Relaxed structures from a DFT study of Te on Se's site at the intrinsic stacking fault on (111) in ZnSe (F-43m)

They can include metastable forms and reference structures, such as a clean host or a free molecule. Learned potentials proposed many of the starting structures, and made any amorphous part.

A guest at one site (Se95TeZn96), relaxed in r2SCAN:
192
Lattice="12.0207 -6.9402 0 0 13.8803 0 0 0 26.1967" pbc="T T T"
Zn 4.117 -0.063 0.035
Zn 2.004 3.597 0.035
Zn 11.911 6.877 0.035
Se 6.017 -3.472 2.446
Se 10.019 -3.47 2.444
Se 8.019 -0.004 2.446
Se 6.009 3.47 2.444
Se 10.011 3.468 2.446
Se 0.002 6.947 2.446
Se 4.006 6.947 2.446
Se 8.009 6.936 2.446
Se 2.004 10.412 2.444
Se 4.029 -0.012 2.479
Se 2.004 3.495 2.479
Se 11.999 6.928 2.479
Zn 12.019 -4.625 3.264
Zn 6.029 -1.167 3.287
Zn 10.023 -1.156 3.263
Zn 4.009 2.315 3.264
Zn 8.011 2.309 3.263
Zn 12.018 2.319 3.263
Zn 2.004 5.805 3.287
Zn 6.005 5.784 3.263
Zn 9.999 5.773 3.286
Zn 8.017 9.249 3.263
Zn 4.01 9.259 3.263
Zn 2.004 12.722 3.264
Se 8.016 -4.628 5.716
Se 2.004 -1.157 5.719
Se 6.018 -1.161 5.734
Se 10.02 -1.157 5.716
Se 0 2.314 5.719
Se 4.007 2.314 5.719
Se 8.012 2.312 5.716
Se 2.004 5.793 5.734
Se 6.008 5.783 5.716
Se 10.01 5.779 5.733
Se 0 9.257 5.716
Se 4.008 9.257 5.716
Zn 10.018 -5.783 6.536
Zn 4.007 -2.312 6.536
Zn 8.022 -2.318 6.54
Zn 2.004 1.157 6.534
Zn 6.01 1.157 6.536
Zn 10.018 1.157 6.531
Zn 0.001 4.627 6.536
Zn 4.007 4.627 6.536
Zn 8.006 4.623 6.54
Zn 2.004 8.107 6.54
Zn 6.011 8.097 6.531
Zn 0 11.568 6.536
Se 10.018 -5.783 8.988
Se 4.007 -2.313 8.988
Se 8.017 -2.314 8.991
Se 2.004 1.157 8.986
Se 6.01 1.157 8.988
Se 10.017 1.157 8.984
Se 0 4.627 8.988
Se 4.007 4.627 8.988
Se 8.011 4.626 8.991
Se 2.004 8.1 8.991
Se 6.011 8.097 8.984
Se 0 11.567 8.988
Zn 6.011 -3.47 9.807
Zn 10.019 -3.471 9.812
Zn 0 0.001 9.808
Zn 4.007 0.001 9.808
Zn 8.015 0.001 9.807
Zn 2.004 3.47 9.808
Zn 6.009 3.47 9.812
Zn 10.017 3.47 9.807
Zn 0 6.941 9.807
Zn 4.008 6.941 9.807
Zn 8.013 6.941 9.807
Zn 2.004 10.413 9.812
Se 6.01 -3.471 12.265
Se 10.017 -3.469 12.268
Se 0 0 12.266
Se 4.007 0 12.266
Se 8.015 0.001 12.265
Se 2.004 3.471 12.266
Se 6.011 3.471 12.268
Se 10.018 3.469 12.265
Se -0.001 6.941 12.265
Se 4.008 6.941 12.265
Se 8.013 6.941 12.265
Se 2.004 10.41 12.268
Zn 10.017 -5.784 13.088
Zn 4.008 -2.313 13.088
Zn 8.012 -2.312 13.087
Zn 2.004 1.157 13.089
Zn 6.011 1.156 13.088
Zn 10.017 1.157 13.091
Zn 0 4.628 13.088
Zn 4.007 4.628 13.088
Zn 8.016 4.628 13.087
Zn 2.003 8.095 13.087
Zn 6.01 8.097 13.091
Zn -0.001 11.567 13.088
Se 10.017 -5.782 15.545
Se 4.007 -2.314 15.545
Se 8.009 -2.31 15.544
Se 2.004 1.157 15.546
Se 6.011 1.158 15.545
Se 10.017 1.157 15.549
Se -0.001 4.628 15.545
Se 4.008 4.628 15.545
Se 8.019 4.63 15.544
Se 2.004 8.092 15.544
Se 6.01 8.097 15.549
Se 0 11.566 15.545
Zn 6.009 -3.469 16.367
Zn 10.012 -3.467 16.355
Zn -0.001 0 16.361
Zn 4.008 0 16.361
Zn 8.013 0.002 16.367
Zn 2.004 3.472 16.361
Zn 6.016 3.474 16.355
Zn 10.019 3.471 16.367
Zn 0 6.94 16.367
Zn 4.008 6.94 16.367
Zn 8.015 6.942 16.366
Zn 2.004 10.405 16.355
Se 6.008 -3.469 18.819
Se 10.006 -3.463 18.804
Se 0 0 18.812
Se 4.007 0 18.812
Se 8.012 0.002 18.819
Se 2.004 3.471 18.812
Se 6.022 3.477 18.805
Se 10.02 3.471 18.819
Se -0.001 6.938 18.819
Se 4.008 6.938 18.819
Se 8.016 6.943 18.819
Se 2.003 10.397 18.805
Zn 8.012 -4.625 19.636
Zn 12.007 -4.618 19.608
Zn 6.009 -1.155 19.635
Zn 10.015 -1.155 19.636
Zn 4.02 2.322 19.608
Zn 8.016 2.316 19.636
Zn 2.004 5.782 19.635
Zn 6.013 5.785 19.636
Zn 10.019 5.785 19.635
Zn 0 9.251 19.636
Zn 4.007 9.251 19.636
Zn 2.004 12.709 19.609
Se 8.013 -4.625 22.089
Se 11.999 -4.614 22.056
Se 6.011 -1.156 22.09
Se 10.016 -1.156 22.089
Se 4.029 2.327 22.056
Se 8.015 2.315 22.089
Se 2.004 5.785 22.09
Se 6.012 5.784 22.089
Se 10.017 5.784 22.091
Se 0.001 9.252 22.089
Se 4.006 9.253 22.089
Se 2.004 12.699 22.056
Zn 2.004 1.158 22.772
Zn 4.01 -2.313 22.908
Zn 8.015 -2.313 22.911
Zn 6.012 1.155 22.908
Zn 10.017 1.157 22.905
Zn 0.002 4.63 22.908
Zn 4.006 4.63 22.908
Zn 8.013 4.627 22.911
Zn 12.018 4.627 22.908
Zn 2.004 8.098 22.911
Zn 6.01 8.098 22.905
Zn 10.016 8.095 22.908
Se 8.02 -2.316 25.365
Se 12.002 -2.278 25.365
Te 2.004 1.157 25.364
Se 6.05 1.156 25.365
Se 10.017 1.157 25.359
Se 8.008 4.624 25.365
Se 12 4.594 25.365
Se 4.026 4.662 25.365
Se 2.004 8.104 25.365
Se 6.01 8.097 25.359
Se 9.978 8.096 25.365
Se 4.028 11.534 25.365
Zn 10.021 -3.472 26.188
Zn 8.037 -0.008 26.188
Zn 12.017 0.024 26.188
Zn 6.007 3.469 26.188
Zn 9.998 3.456 26.188
Zn 7.991 6.932 26.188
Zn 4.011 6.965 26.188
Zn 2.004 10.415 26.188
Zn 6.03 10.396 26.188
